Relaxed structures from a DFT study of SiH2(NEt2)2 adsorbed on bare bixbyite Y2O3(111)

They can include metastable forms and reference structures, such as a clean host or a free molecule. Learned potentials proposed many of the starting structures, and made any amorphous part.

A slab (C8H22N2O72SiY48), relaxed in r2SCAN+rVV10 with the first 40 atoms held:
153
Lattice="14.9658 0 0 -7.4829 12.9608 0 0 0 32" pbc="T T F"
O -0.028 6.558 5
O -1.793 9.699 5
O 1.81 9.658 5.001
O 3.585 6.307 5.317
O -3.818 6.697 5.316
O 0.222 12.912 5.317
O 9.199 3.11 5.449
O 7.665 6.412 5.45
O 10.955 0.029 5.457
O 5.573 3.434 5.451
O 2.027 3.454 5.459
O 9.457 9.473 5.458
Y 7.277 2.026 5.811
Y 9.565 5.29 5.811
Y 5.596 5.64 5.811
Y -0.003 8.639 5.75
Y -1.866 5.791 5.893
Y 3.393 8.45 5.894
Y -1.538 11.675 5.894
Y 11.103 2.109 6.04
Y 3.754 2.286 6.041
Y 1.62 5.535 6.039
Y 7.582 8.562 6.041
Y -3.504 8.785 6.039
Y 1.873 11.597 6.039
Y 0.318 2.337 6.259
Y -5.621 11.512 6.259
Y 5.294 12.068 6.259
O 1.976 0.774 6.368
O 13.301 1.325 6.368
O 7.161 10.857 6.368
O 5.379 0.816 6.641
O 11.563 4.25 6.64
O 5.496 7.889 6.642
O -0.355 4.382 6.806
O 3.86 10.463 6.805
O -3.515 11.072 6.805
O -1.696 7.598 7.076
O 1.743 7.694 7.076
O -0.058 10.624 7.076
O 7.552 2.279 7.982
O 5.676 5.274 7.979
O 9.203 5.396 7.977
O 10.992 1.899 8.216
O 3.627 2.483 8.215
O 7.816 8.574 8.212
O 0.291 2.11 8.439
O 2.006 5.131 8.359
O -4.055 8.652 8.355
O -5.799 11.649 8.439
O 2.027 12.141 8.362
O 5.507 12.158 8.439
Y 2.136 0.877 8.817
Y 5.587 1.336 8.821
Y 13.13 1.412 8.835
Y 11.01 4.162 8.811
Y 5.848 7.458 8.808
Y 7.173 10.669 8.837
Y -0.002 4.322 9.015
Y 7.477 4.321 9.018
Y -3.736 10.788 9.017
Y 3.732 10.8 9.017
Y 9.102 1.182 9.228
Y 3.945 4.48 9.225
Y 1.824 7.238 9.204
Y 9.378 7.296 9.22
Y -2.144 7.75 9.194
Y 0.292 10.938 9.215
O -0.29 6.524 9.596
O 1.974 9.448 9.608
O -1.694 9.928 9.578
O -2.012 3.512 9.677
O 5.447 9.464 9.677
O -3.443 12.942 9.686
O 11.322 6.149 9.829
O 3.961 6.742 9.822
O 7.139 0.075 9.866
O 5.748 3.242 10.054
O 9.28 3.367 10.062
O 7.402 6.355 10.056
O 1.683 1.042 10.95
O 13.213 0.951 10.963
O 7.545 10.969 10.963
O 0.346 4.26 11.232
O 3.628 11.148 11.217
O -3.944 10.556 11.251
O 9.48 0.756 11.405
O 3.392 4.392 11.399
O 9.572 7.836 11.373
O -1.982 7.849 11.622
O 0.28 10.752 11.594
O 1.654 7.331 11.677
Y -0.322 6.304 11.777
Y 2.175 9.556 11.796
Y -1.853 10.02 11.79
Y -1.633 3.113 11.994
Y 11.199 6.377 12.007
Y 3.851 6.538 11.993
Y 5.611 10.003 11.984
Y -4.051 12.832 11.951
Y 7.503 0.075 12.074
Y 1.854 2.856 12.137
Y 11.571 0.188 12.159
Y 9.371 3.024 12.229
Y 5.395 3.349 12.217
Y 7.677 6.621 12.223
Y 9.033 9.917 12.164
Y 14.947 0.003 12.274
O 7.302 2.236 12.568
O -2.041 5.195 12.577
O 9.383 5.223 12.597
O 5.757 5.531 12.583
O 4.006 8.619 12.572
O 3.809 1.927 12.688
O 11.375 2.338 12.728
O 7.261 8.695 12.732
O -2.021 12.134 12.753
O 0.019 2.085 13.031
O -5.709 11.926 13.022
O 5.672 11.936 13.041
H 2.404 11.669 13.384
H -3.844 8.938 13.589
H -1.292 10.262 13.98
H 0.618 10.163 14.323
C 2.424 11.334 14.432
Si -1.746 11.761 14.404
H 3.076 10.457 14.498
C -4.174 8.856 14.635
N 0.066 12.137 14.595
H -5.158 9.327 14.745
H 5.353 0.158 14.945
H -4.292 7.793 14.879
C 0.995 11.038 14.864
H 8.864 0.774 15.05
H 2.896 12.121 15.023
H 7.156 1.15 15.109
N -3.01 10.96 15.331
C 7.886 0.385 15.374
H -2.175 9.049 15.387
C -3.141 9.534 15.547
H -4.158 12.697 15.503
H 0.994 10.754 15.925
H -5.012 11.237 15.901
C -4.045 11.74 16.015
H -3.422 9.335 16.588
C 7.897 0.195 16.885
H 1.23 12.513 17.222
H -0.528 12.713 17.214
H 8.015 1.159 17.383
C -3.746 11.985 17.488
H -2.851 12.602 17.59
H -3.574 11.051 18.029
H -4.576 12.503 17.974

A slab (C8H22N2O72SiY48), relaxed in r2SCAN+rVV10 with the first 40 atoms held:
153
Lattice="14.9658 0 0 -7.4829 12.9608 0 0 0 32" pbc="T T F"
O -0.028 6.558 5
O -1.793 9.699 5
O 1.81 9.658 5.001
O 3.585 6.307 5.317
O -3.818 6.697 5.316
O 0.222 12.912 5.317
O 9.199 3.11 5.449
O 7.665 6.412 5.45
O 10.955 0.029 5.457
O 5.573 3.434 5.451
O 2.027 3.454 5.459
O 9.457 9.473 5.458
Y 7.277 2.026 5.811
Y 9.565 5.29 5.811
Y 5.596 5.64 5.811
Y -0.003 8.639 5.75
Y -1.866 5.791 5.893
Y 3.393 8.45 5.894
Y -1.538 11.675 5.894
Y 11.103 2.109 6.04
Y 3.754 2.286 6.041
Y 1.62 5.535 6.039
Y 7.582 8.562 6.041
Y -3.504 8.785 6.039
Y 1.873 11.597 6.039
Y 0.318 2.337 6.259
Y -5.621 11.512 6.259
Y 5.294 12.068 6.259
O 1.976 0.774 6.368
O 13.301 1.325 6.368
O 7.161 10.857 6.368
O 5.379 0.816 6.641
O 11.563 4.25 6.64
O 5.496 7.889 6.642
O -0.355 4.382 6.806
O 3.86 10.463 6.805
O -3.515 11.072 6.805
O -1.696 7.598 7.076
O 1.743 7.694 7.076
O -0.058 10.624 7.076
O 7.555 2.287 7.969
O 5.691 5.271 7.976
O 9.22 5.402 7.976
O 11.006 1.903 8.212
O 3.623 2.483 8.213
O 7.82 8.583 8.218
O 0.29 2.113 8.442
O 2.016 5.13 8.361
O -4.043 8.654 8.354
O -5.819 11.65 8.449
O 2.041 12.14 8.355
O 5.497 12.148 8.447
Y 2.132 0.882 8.843
Y 5.577 1.334 8.804
Y 13.138 1.41 8.839
Y 11.024 4.163 8.808
Y 5.858 7.445 8.814
Y 7.158 10.665 8.838
Y 0.01 4.333 9.027
Y 7.49 4.315 9.009
Y -3.751 10.795 9.015
Y 3.715 10.781 9.024
Y 9.112 1.185 9.205
Y 3.957 4.481 9.211
Y 1.857 7.248 9.218
Y 9.399 7.299 9.216
Y -2.119 7.761 9.201
Y 0.292 10.937 9.191
O -0.281 6.53 9.618
O 1.952 9.473 9.57
O -1.708 9.95 9.59
O -2.003 3.507 9.687
O 5.431 9.447 9.723
O -3.447 12.942 9.681
O 7.143 0.085 9.813
O 11.349 6.158 9.82
O 3.995 6.736 9.828
O 5.761 3.222 10.041
O 9.289 3.366 10.05
O 7.44 6.355 10.033
O 13.217 0.93 10.968
O 1.687 1.045 10.976
O 7.487 10.956 10.987
O 0.373 4.264 11.244
O -3.995 10.523 11.233
O 3.632 11.05 11.288
O 9.492 0.737 11.352
O 3.413 4.364 11.386
O 9.59 7.821 11.403
O 1.727 7.349 11.565
O 0.266 10.763 11.567
O -1.951 7.868 11.676
Y -0.266 6.324 11.808
Y 2.076 9.588 11.831
Y -1.88 10.09 11.774
Y 7.392 0.066 11.984
Y -1.614 3.11 11.996
Y 3.857 6.401 12.044
Y 11.244 6.357 11.992
Y 5.604 10.013 12.01
Y -3.989 12.812 11.994
Y 11.556 0.179 12.149
Y 9.002 9.913 12.14
Y 1.867 2.858 12.179
Y 9.387 2.99 12.212
Y 5.424 3.307 12.202
Y 7.724 6.58 12.191
Y 0 0.007 12.286
O 5.823 5.476 12.462
O 7.325 2.212 12.583
O -1.998 5.192 12.573
O 9.428 5.192 12.577
O -1.977 12.135 12.569
O 3.819 1.93 12.723
O 11.391 2.316 12.724
O 7.203 8.654 12.688
O -5.707 11.883 13.033
O 5.678 11.914 13.04
O 0.021 2.077 13.051
O 3.833 8.573 13.088
H 2.036 12.546 13.591
H 1.654 5.495 13.801
H 1.463 7.663 14.2
H 5.979 7.279 14.315
H 0.056 9.178 14.317
N 1.983 9.945 14.298
Si 2.862 8.208 14.44
H 3.827 10.904 14.428
H 2.842 4.355 14.459
N 3.424 6.368 14.488
H 0.112 10.92 14.494
C 2.381 5.35 14.62
C 2.32 12.41 14.646
C 0.611 9.992 14.81
H 10.563 0.195 14.903
C 2.831 10.991 14.872
H 4.913 5.031 15.117
H 1.434 12.645 15.239
C 5.714 7.01 15.335
C 4.548 6.035 15.384
H 6.584 6.556 15.817
H 3.378 8.514 15.808
H 0.828 4.533 15.882
C 1.601 5.303 15.933
H 5.493 7.938 15.862
H 2.979 10.844 15.953
H 1.121 6.263 16.127
C 0.449 9.826 16.319
H 4.2 5.97 16.424
H -0.608 9.829 16.589
H 0.889 8.887 16.659
H 2.252 5.067 16.774
H 0.931 10.636 16.869

A slab (C8H22N2O72SiY48), relaxed in r2SCAN+rVV10 with the first 40 atoms held:
153
Lattice="14.9658 0 0 -7.4829 12.9608 0 0 0 32" pbc="T T F"
O -0.028 6.558 5
O -1.793 9.699 5
O 1.81 9.658 5.001
O 3.585 6.307 5.317
O -3.818 6.697 5.316
O 0.222 12.912 5.317
O 9.199 3.11 5.449
O 7.665 6.412 5.45
O 10.955 0.029 5.457
O 5.573 3.434 5.451
O 2.027 3.454 5.459
O 9.457 9.473 5.458
Y 7.277 2.026 5.811
Y 9.565 5.29 5.811
Y 5.596 5.64 5.811
Y -0.003 8.639 5.75
Y -1.866 5.791 5.893
Y 3.393 8.45 5.894
Y -1.538 11.675 5.894
Y 11.103 2.109 6.04
Y 3.754 2.286 6.041
Y 1.62 5.535 6.039
Y 7.582 8.562 6.041
Y -3.504 8.785 6.039
Y 1.873 11.597 6.039
Y 0.318 2.337 6.259
Y -5.621 11.512 6.259
Y 5.294 12.068 6.259
O 1.976 0.774 6.368
O 13.301 1.325 6.368
O 7.161 10.857 6.368
O 5.379 0.816 6.641
O 11.563 4.25 6.64
O 5.496 7.889 6.642
O -0.355 4.382 6.806
O 3.86 10.463 6.805
O -3.515 11.072 6.805
O -1.696 7.598 7.076
O 1.743 7.694 7.076
O -0.058 10.624 7.076
O 7.555 2.278 7.982
O 5.679 5.276 7.976
O 9.204 5.396 7.976
O 10.992 1.899 8.216
O 3.626 2.48 8.215
O 7.815 8.575 8.212
O 0.291 2.108 8.439
O 2.005 5.129 8.355
O -4.054 8.653 8.355
O -5.798 11.649 8.44
O 2.029 12.145 8.364
O 5.507 12.158 8.44
Y 2.137 0.875 8.819
Y 5.588 1.335 8.822
Y 13.13 1.412 8.834
Y 11.012 4.163 8.811
Y 5.847 7.46 8.808
Y 7.173 10.669 8.84
Y -0.001 4.321 9.014
Y 7.478 4.322 9.015
Y -3.736 10.787 9.02
Y 3.731 10.801 9.02
Y 9.102 1.183 9.233
Y 3.945 4.481 9.217
Y 1.824 7.238 9.2
Y 9.379 7.297 9.219
Y -2.143 7.749 9.194
Y 0.293 10.94 9.214
O -0.291 6.52 9.593
O 1.976 9.448 9.594
O -1.694 9.928 9.578
O -2.011 3.51 9.678
O 5.446 9.468 9.681
O -3.441 12.941 9.689
O 11.323 6.15 9.83
O 3.961 6.74 9.816
O 7.142 0.083 9.875
O 5.747 3.245 10.043
O 9.283 3.368 10.061
O 7.401 6.356 10.055
O 13.211 0.946 10.964
O 1.685 1.036 10.954
O 7.547 10.968 10.968
O 0.347 4.256 11.23
O 3.618 11.148 11.235
O -3.937 10.554 11.257
O 9.482 0.754 11.415
O 3.392 4.388 11.39
O 9.57 7.837 11.369
O -1.972 7.848 11.62
O 0.279 10.757 11.568
O 1.655 7.322 11.671
Y -0.319 6.3 11.773
Y 2.177 9.546 11.79
Y -1.84 10.018 11.789
Y -1.631 3.114 11.994
Y 11.201 6.381 12.01
Y 3.851 6.533 11.987
Y 5.611 10.002 11.994
Y -4.045 12.83 11.959
Y 7.511 0.064 12.081
Y 1.856 2.854 12.135
Y 11.574 0.19 12.16
Y 9.372 3.027 12.226
Y 5.396 3.351 12.203
Y 7.678 6.623 12.222
Y 9.035 9.917 12.165
Y 14.95 0.002 12.279
O 7.302 2.238 12.544
O -2.04 5.195 12.577
O 9.385 5.225 12.597
O 5.759 5.53 12.579
O 4.012 8.61 12.556
O 3.815 1.929 12.683
O 11.376 2.341 12.726
O 7.266 8.696 12.74
O -2.007 12.12 12.752
O 0.021 2.084 13.03
O -5.704 11.923 13.027
O 5.669 11.939 13.047
H -3.8 8.812 13.489
H 2.249 11.087 13.861
H 0.953 9.834 13.956
H -1.168 10.312 13.987
Si -1.801 11.744 14.414
C -4.034 8.63 14.549
C 1.642 10.46 14.532
H -4.04 7.547 14.727
H 6.895 1.372 14.829
H -5.047 8.992 14.756
N -0.069 12.306 14.752
H 5.064 0.069 14.909
H 2.327 9.827 15.098
H -2.005 8.94 15.169
H 8.548 1.032 15.3
N -2.985 10.774 15.307
C 7.511 0.677 15.401
C -2.992 9.33 15.433
C 0.816 11.348 15.447
H -4.191 12.426 15.684
H -5.027 10.908 15.814
H 0.247 10.701 16.128
C -4.079 11.405 16.051
H 1.512 11.911 16.076
H -3.176 9.035 16.472
C 7.1 0.723 16.867
H 6.051 0.445 16.97
H 7.224 1.735 17.259
H 7.697 0.054 17.488
C -3.867 11.426 17.561
H -2.952 11.966 17.812
H -3.787 10.422 17.983
H -4.704 11.922 18.055
